Relaxed structures from a DFT study of Ta (Im-3m); under a constant hydrostatic pressure of 8 GPa, in shear on (112) along [-1-11]

They can include metastable forms, forms that only their symmetry keeps from distorting, and reference structures, such as a clean host or a free molecule. Many lattices were held, and may come from another functional.

The crystal (Ta), relaxed in r2SCAN with the lattice free, under a hydrostatic pressure of 8 GPa:
{"group": "Im-3m", "cell": {"a": 3.262}, "sites": [["Ta", "2a", 0, 0, 0]]}

The crystal (Ta), relaxed in r2SCAN with its shear strain held at 1.4% and its other strains free, under a hydrostatic pressure of 8 GPa:
{"group": "C2/m", "cell": {"a": 3.286, "b": 4.608, "c": 2.816, "beta": 125.49}, "sites": [["Ta", "2a", 0, 0, 0]]}

The crystal (Ta), relaxed in r2SCAN with its shear strain held at 3.5% and its other strains free, under a hydrostatic pressure of 8 GPa:
{"group": "C2/m", "cell": {"a": 3.323, "b": 4.604, "c": 2.802, "beta": 125.85}, "sites": [["Ta", "2a", 0, 0, 0]]}

The crystal (Ta), relaxed in r2SCAN with its shear strain held at 7% and its other strains free, under a hydrostatic pressure of 8 GPa:
{"group": "C2/m", "cell": {"a": 3.382, "b": 4.604, "c": 2.78, "beta": 126.55}, "sites": [["Ta", "2a", 0, 0, 0]]}

The crystal (Ta), relaxed in r2SCAN with its shear strain held at 10.5% and its other strains free, under a hydrostatic pressure of 8 GPa:
{"group": "C2/m", "cell": {"a": 3.443, "b": 4.608, "c": 2.763, "beta": 127.38}, "sites": [["Ta", "2a", 0, 0, 0]]}

The crystal (Ta), relaxed in r2SCAN with its shear strain held at 14% and its other strains free, under a hydrostatic pressure of 8 GPa:
{"group": "C2/m", "cell": {"a": 3.496, "b": 4.638, "c": 2.739, "beta": 128.23}, "sites": [["Ta", "2a", 0, 0, 0]]}

The crystal (Ta), relaxed in r2SCAN with its shear strain held at 17.5% and its other strains free, under a hydrostatic pressure of 8 GPa:
{"group": "C2/m", "cell": {"a": 3.557, "b": 4.657, "c": 2.728, "beta": 129.26}, "sites": [["Ta", "2a", 0, 0, 0]]}

The crystal (Ta), relaxed in r2SCAN with its shear strain held at 21% and its other strains free, under a hydrostatic pressure of 8 GPa:
{"group": "C2/m", "cell": {"a": 3.62, "b": 4.674, "c": 2.722, "beta": 130.39}, "sites": [["Ta", "2a", 0, 0, 0]]}

The crystal (Ta), relaxed in r2SCAN with its shear strain held at 24.5% and its other strains free, under a hydrostatic pressure of 8 GPa:
{"group": "C2/m", "cell": {"a": 3.685, "b": 4.689, "c": 2.721, "beta": 131.56}, "sites": [["Ta", "2a", 0, 0, 0]]}

The crystal (Ta), relaxed in r2SCAN with its shear strain held at 22.75% and its other strains free, under a hydrostatic pressure of 8 GPa:
{"group": "C2/m", "cell": {"a": 3.652, "b": 4.683, "c": 2.72, "beta": 130.97}, "sites": [["Ta", "2a", 0, 0, 0]]}

The crystal (Ta), relaxed in r2SCAN with its shear strain held at 19.49% and its other strains free, under a hydrostatic pressure of 8 GPa:
{"group": "C2/m", "cell": {"a": 3.592, "b": 4.667, "c": 2.724, "beta": 129.9}, "sites": [["Ta", "2a", 0, 0, 0]]}

The crystal (Ta), relaxed in PBEsol with the lattice free, under a hydrostatic pressure of 8 GPa:
{"group": "Im-3m", "cell": {"a": 3.241}, "sites": [["Ta", "2a", 0, 0, 0]]}

The crystal (Ta), relaxed in PBEsol with its shear strain held at 1.4% and its other strains free, under a hydrostatic pressure of 8 GPa:
{"group": "C2/m", "cell": {"a": 3.264, "b": 4.581, "c": 2.797, "beta": 125.5}, "sites": [["Ta", "2a", 0, 0, 0]]}

The crystal (Ta), relaxed in PBEsol with its shear strain held at 3.5% and its other strains free, under a hydrostatic pressure of 8 GPa:
{"group": "C2/m", "cell": {"a": 3.299, "b": 4.579, "c": 2.782, "beta": 125.88}, "sites": [["Ta", "2a", 0, 0, 0]]}

The crystal (Ta), relaxed in PBEsol with its shear strain held at 7% and its other strains free, under a hydrostatic pressure of 8 GPa:
{"group": "C2/m", "cell": {"a": 3.358, "b": 4.58, "c": 2.761, "beta": 126.57}, "sites": [["Ta", "2a", 0, 0, 0]]}

The crystal (Ta), relaxed in PBEsol with its shear strain held at 10.5% and its other strains free, under a hydrostatic pressure of 8 GPa:
{"group": "C2/m", "cell": {"a": 3.414, "b": 4.593, "c": 2.738, "beta": 127.32}, "sites": [["Ta", "2a", 0, 0, 0]]}

The crystal (Ta), relaxed in PBEsol with its shear strain held at 14% and its other strains free, under a hydrostatic pressure of 8 GPa:
{"group": "C2/m", "cell": {"a": 3.472, "b": 4.609, "c": 2.72, "beta": 128.21}, "sites": [["Ta", "2a", 0, 0, 0]]}

The crystal (Ta), relaxed in PBEsol with its shear strain held at 17.5% and its other strains free, under a hydrostatic pressure of 8 GPa:
{"group": "C2/m", "cell": {"a": 3.534, "b": 4.626, "c": 2.712, "beta": 129.35}, "sites": [["Ta", "2a", 0, 0, 0]]}

The crystal (Ta), relaxed in PBEsol with its shear strain held at 21% and its other strains free, under a hydrostatic pressure of 8 GPa:
{"group": "C2/m", "cell": {"a": 3.597, "b": 4.645, "c": 2.709, "beta": 130.55}, "sites": [["Ta", "2a", 0, 0, 0]]}

The crystal (Ta), relaxed in PBEsol with its shear strain held at 24.5% and its other strains free, under a hydrostatic pressure of 8 GPa:
{"group": "C2/m", "cell": {"a": 3.661, "b": 4.665, "c": 2.71, "beta": 131.84}, "sites": [["Ta", "2a", 0, 0, 0]]}

The crystal (Ta), relaxed in PBEsol with its shear strain held at 22.75% and its other strains free, under a hydrostatic pressure of 8 GPa:
{"group": "C2/m", "cell": {"a": 3.629, "b": 4.656, "c": 2.709, "beta": 131.2}, "sites": [["Ta", "2a", 0, 0, 0]]}

The crystal (Ta), relaxed in PBEsol with its shear strain held at 19.76% and its other strains free, under a hydrostatic pressure of 8 GPa:
{"group": "C2/m", "cell": {"a": 3.575, "b": 4.638, "c": 2.71, "beta": 130.13}, "sites": [["Ta", "2a", 0, 0, 0]]}

The crystal (Ta), relaxed in RPBE with the lattice free, under a hydrostatic pressure of 8 GPa:
{"group": "Im-3m", "cell": {"a": 3.294}, "sites": [["Ta", "2a", 0, 0, 0]]}

The crystal (Ta), relaxed in RPBE with its shear strain held at 1.4% and its other strains free, under a hydrostatic pressure of 8 GPa:
{"group": "C2/m", "cell": {"a": 3.318, "b": 4.652, "c": 2.843, "beta": 125.51}, "sites": [["Ta", "2a", 0, 0, 0]]}

The crystal (Ta), relaxed in RPBE with its shear strain held at 3.5% and its other strains free, under a hydrostatic pressure of 8 GPa:
{"group": "C2/m", "cell": {"a": 3.356, "b": 4.645, "c": 2.83, "beta": 125.88}, "sites": [["Ta", "2a", 0, 0, 0]]}

The crystal (Ta), relaxed in RPBE with its shear strain held at 7% and its other strains free, under a hydrostatic pressure of 8 GPa:
{"group": "C2/m", "cell": {"a": 3.417, "b": 4.641, "c": 2.811, "beta": 126.61}, "sites": [["Ta", "2a", 0, 0, 0]]}

The crystal (Ta), relaxed in RPBE with its shear strain held at 10.5% and its other strains free, under a hydrostatic pressure of 8 GPa:
{"group": "C2/m", "cell": {"a": 3.481, "b": 4.64, "c": 2.795, "beta": 127.45}, "sites": [["Ta", "2a", 0, 0, 0]]}

The crystal (Ta), relaxed in RPBE with its shear strain held at 14% and its other strains free, under a hydrostatic pressure of 8 GPa:
{"group": "C2/m", "cell": {"a": 3.541, "b": 4.656, "c": 2.779, "beta": 128.37}, "sites": [["Ta", "2a", 0, 0, 0]]}

The crystal (Ta), relaxed in RPBE with its shear strain held at 17.5% and its other strains free, under a hydrostatic pressure of 8 GPa:
{"group": "C2/m", "cell": {"a": 3.602, "b": 4.673, "c": 2.766, "beta": 129.38}, "sites": [["Ta", "2a", 0, 0, 0]]}

The crystal (Ta), relaxed in RPBE with its shear strain held at 21% and its other strains free, under a hydrostatic pressure of 8 GPa:
{"group": "C2/m", "cell": {"a": 3.665, "b": 4.693, "c": 2.76, "beta": 130.51}, "sites": [["Ta", "2a", 0, 0, 0]]}

The crystal (Ta), relaxed in RPBE with its shear strain held at 24.5% and its other strains free, under a hydrostatic pressure of 8 GPa:
{"group": "C2/m", "cell": {"a": 3.73, "b": 4.707, "c": 2.759, "beta": 131.68}, "sites": [["Ta", "2a", 0, 0, 0]]}

The crystal (Ta), relaxed in RPBE with its shear strain held at 22.75% and its other strains free, under a hydrostatic pressure of 8 GPa:
{"group": "C2/m", "cell": {"a": 3.697, "b": 4.701, "c": 2.759, "beta": 131.08}, "sites": [["Ta", "2a", 0, 0, 0]]}

The crystal (Ta), relaxed in RPBE with its shear strain held at 19.39% and its other strains free, under a hydrostatic pressure of 8 GPa:
{"group": "C2/m", "cell": {"a": 3.635, "b": 4.684, "c": 2.762, "beta": 129.98}, "sites": [["Ta", "2a", 0, 0, 0]]}
